Relaxed crystal structures

UNi2Si2 (I4/mmm), relaxed in PBE:
{"group": "I4/mmm", "cell": {"a": 3.977, "c": 9.412}, "sites": [["U", "2a", 0, 0, 0], ["Ni", "4d", 0, 0.5, 0.25], ["Si", "4e", 0, 0, 0.3752]]}

NbRuSi (Ima2), relaxed in PBE:
{"group": "Ima2", "cell": {"a": 7.264, "b": 11.245, "c": 6.536}, "sites": [["Nb", "4b", 0.25, -0.0016, 0.58], ["Nb", "4b", 0.25, 0.3041, 0.7035], ["Nb", "4b", 0.25, 0.7187, 0.7169], ["Ru", "4a", 0, 0, 0.2456], ["Ru", "8c", 0.0341, 0.1241, 0.8755], ["Si", "8c", 0.0033, 0.333, 0.0001], ["Si", "4b", 0.25, 0.9702, -0.0066]]}

Nb5Si2B (Fmmm), relaxed in PBE:
{"group": "Fmmm", "cell": {"a": 9.079, "b": 9.184, "c": 11.747}, "sites": [["Nb", "8e", 0.25, 0.25, 0], ["Nb", "16m", 0, 0.1592, 0.1429], ["Nb", "16n", 0.3237, 0, 0.1436], ["Si", "8f", 0.25, 0.25, 0.25], ["Si", "8h", 0, 0.3721, 0], ["B", "8g", 0.1135, 0, 0]]}

Nb5Si2B (Ima2), relaxed in PBE:
{"group": "Ima2", "cell": {"a": 11.811, "b": 6.436, "c": 6.424}, "sites": [["Nb", "4b", 0.25, 0.9913, 0.992], ["Nb", "8c", 0.3966, 0.1587, 0.6652], ["Nb", "8c", 0.3917, 0.8229, 0.3278], ["Si", "4a", 0, 0, 0.0034], ["Si", "4b", 0.25, 0.3795, 0.8751], ["B", "4b", 0.25, 0.6245, 0.1198]]}

Ta2Nb3Si2B (Ima2), relaxed in PBE:
{"group": "Ima2", "cell": {"a": 11.801, "b": 6.43, "c": 6.401}, "sites": [["Nb", "4b", 0.25, 0.9926, 0.992], ["Nb", "8c", 0.3968, 0.1585, 0.6649], ["Ta", "8c", 0.3923, 0.8231, 0.3287], ["Si", "4a", 0, 0, 0.0036], ["Si", "4b", 0.25, 0.3794, 0.8751], ["B", "4b", 0.25, 0.6275, 0.1199]]}

TaNb2SiB (Pmc21), relaxed in PBE:
{"group": "Pmc2_1", "cell": {"a": 3.416, "b": 6.477, "c": 6.479}, "sites": [["Ta", "2a", 0, 0.7385, 0.992], ["Nb", "2b", 0.5, 0.9106, 0.6731], ["Nb", "2b", 0.5, 0.5619, 0.3156], ["Si", "2a", 0, 0.1363, 0.8785], ["B", "2a", 0, 0.3739, 0.1157]]}

TaNb2SiB (Cmcm), relaxed in PBE:
{"group": "Cmcm", "cell": {"a": 3.395, "b": 10.405, "c": 8.462}, "sites": [["Ta", "4c", 0, 0.059, 0.25], ["Nb", "8f", 0, 0.3617, 0.0561], ["Si", "4c", 0, 0.7489, 0.25], ["B", "4a", 0, 0, 0]]}
